Relaxed point defects in Ag2MgGeSe4 (I-4)

Each is one defect in a periodic cell, named by the atoms that it adds and removes. Nearby atoms may have rearranged, and its site needn't be the most stable one. Unless it was free, the lattice is the bulk crystal's, which may come from another functional.

One interstitial Se atom (Ag12Ge6Mg6Se25), loosely relaxed in r2SCAN+rVV10:
49
Lattice="2.9984 -8.9953 -5.6554 2.9984 8.9953 -5.6554 8.9953 -2.9984 5.6554" pbc="T T T"
Ag 5.992 -0.076 -11.018
Ag 6.102 -3.214 -8.546
Ag 6.078 2.817 -8.497
Se 7.586 -1.404 -7.236
Se 4.39 1.362 -7.096
Se 4.498 -4.665 -6.997
Mg 6.264 -6.043 -5.66
Ag 9.095 -2.932 -5.743
Mg 6.159 0.113 -5.746
Mg 12.138 -0.071 -5.574
Se 4.855 -1.681 -4.453
Se 9.753 -6.853 -4.35
Se 4.789 4.456 -4.424
Se 4.84 -7.616 -4.212
Se 7.532 -4.373 -4.18
Se 7.522 1.659 -4.246
Se 13.29 -4.554 -4.08
Se 10.687 -1.611 -4.142
Ge 6.1 3.089 -2.996
Ge 6.096 -2.979 -2.928
Ag 3.152 -0.591 -2.909
Ge 6.096 -9.071 -2.825
Ge 12.006 -3.043 -2.784
Ge 12.033 2.979 -2.796
Ag 9.016 -0.027 -2.746
Ag 8.59 -5.762 -2.177
Se 4.416 1.795 -1.971
Se 7.471 4.508 -1.678
Se 4.611 -4.314 -1.647
Se 10.749 -10.434 -1.358
Se 1.367 -1.633 -1.376
Se 7.268 -1.551 -1.435
Se 10.546 1.742 -1.429
Se 10.574 -4.241 -1.321
Se 7.341 -7.829 -1.228
Ag 5.497 0.261 -0.28
Ag 6.052 -5.789 -0.113
Mg 3.177 -2.889 -0.086
Ag 11.922 -6.027 -0.001
Mg 8.996 -2.763 0.048
Ag 11.928 0.05 0.019
Mg 8.77 3.087 0.003
Se 8.425 0.45 1.001
Se 7.803 -4.602 1.385
Se 4.538 -1.381 1.469
Se 10.424 -7.442 1.566
Se 10.715 -1.679 1.595
Ag 6.269 -2.974 2.74
Ge 9.39 -0.295 3.019

One interstitial Se atom (Ag12Ge6Mg6Se25, charge +2), relaxed in r2SCAN+rVV10:
49
Lattice="2.9984 -8.9953 -5.6554 2.9984 8.9953 -5.6554 8.9953 -2.9984 5.6554" pbc="T T T"
Se 4.802 -2.973 -8.703
Ag 7.386 -2.926 -8.433
Se 4.343 1.471 -7.168
Se 4.151 -4.873 -7.042
Se 7.701 -0.975 -6.944
Ag 9.139 -2.917 -6.011
Mg 6.092 -5.963 -5.665
Mg 11.9 0.031 -5.69
Mg 6.059 5.861 -5.72
Mg 5.714 0.019 -5.593
Ag 9.022 2.868 -5.585
Se 13.164 -3.984 -4.466
Se 7.375 -4.207 -4.373
Se 4.734 4.132 -4.268
Se 4.64 -7.465 -4.192
Se 4.498 -1.66 -4.153
Se 10.428 -1.458 -4.209
Se 7.319 1.469 -4.203
Ag 8.99 -5.804 -3.043
Ge 6.062 -8.79 -2.86
Ge 5.963 -3.027 -2.871
Ge 11.852 -2.768 -2.86
Ge 11.926 2.963 -2.853
Ag 2.925 -5.864 -2.846
Ag 2.838 -0.098 -2.774
Ge 6.048 2.81 -2.758
Ag 8.843 5.85 -2.76
Ag 8.855 -0.01 -2.664
Se 7.526 -7.471 -1.587
Se 10.585 -4.304 -1.586
Se 4.678 -4.469 -1.491
Se 4.505 1.538 -1.491
Se 10.547 1.6 -1.492
Se 10.434 -10.494 -1.422
Se 1.36 -1.802 -1.402
Se 7.284 -1.693 -1.426
Se 7.432 4.122 -1.345
Ag 0.25 0.121 -0.152
Ag 11.909 -5.95 -0.08
Mg 8.918 -3.089 -0.059
Ag 5.822 -0.108 0.045
Ag 11.793 -0.074 0.028
Mg 9.13 2.809 0.227
Se 10.28 -7.372 1.395
Se 7.572 -4.604 1.499
Se 10.231 -1.522 1.485
Se 7.518 1.294 1.475
Se 4.222 -1.49 1.579
Ge 8.787 -0.192 2.8

One interstitial Se atom (Ag12Ge6Mg6Se25, charge +1, atomic moments summing to 0.7 μB), relaxed in r2SCAN+rVV10:
49
Lattice="2.9984 -8.9953 -5.6554 2.9984 8.9953 -5.6554 8.9953 -2.9984 5.6554" pbc="T T T"
Se 4.631 -2.892 -8.723
Ag 7.214 -2.965 -8.364
Se 4.308 1.466 -7.169
Se 4.196 -4.893 -7.025
Se 7.719 -0.997 -6.927
Ag 9.125 -2.98 -6.004
Mg 6.112 -5.995 -5.68
Mg 11.917 0.015 -5.683
Mg 6.048 5.884 -5.678
Mg 5.73 0.021 -5.638
Ag 9.033 2.892 -5.619
Se 13.16 -3.888 -4.53
Se 7.372 -4.235 -4.36
Se 4.743 4.157 -4.256
Se 4.679 -7.456 -4.159
Se 4.521 -1.645 -4.168
Se 10.405 -1.453 -4.23
Se 7.321 1.478 -4.248
Ag 8.995 -5.833 -3.041
Ge 5.963 -3.023 -2.873
Ge 11.828 -2.769 -2.891
Ge 6.074 -8.833 -2.849
Ag 2.916 -5.889 -2.835
Ag 2.84 -0.101 -2.771
Ge 6.063 2.816 -2.79
Ge 11.916 2.944 -2.832
Ag 8.836 0.002 -2.708
Ag 8.811 5.857 -2.731
Se 7.535 -7.497 -1.577
Se 10.578 -4.303 -1.581
Se 4.652 -4.44 -1.489
Se 4.53 1.531 -1.518
Se 10.537 1.584 -1.476
Se 10.443 -10.493 -1.437
Se 1.36 -1.806 -1.399
Se 7.309 -1.705 -1.436
Se 7.449 4.082 -1.343
Ag 0.321 0.171 -0.163
Ag 11.928 -5.967 -0.082
Mg 8.918 -3.102 -0.043
Ag 5.864 -0.092 0.019
Ag 11.803 -0.062 0.078
Mg 9.178 2.824 0.274
Se 10.281 -7.371 1.404
Se 7.567 -4.608 1.521
Se 4.261 -1.465 1.544
Se 10.222 -1.523 1.492
Se 7.536 1.291 1.464
Ge 8.803 -0.169 2.824
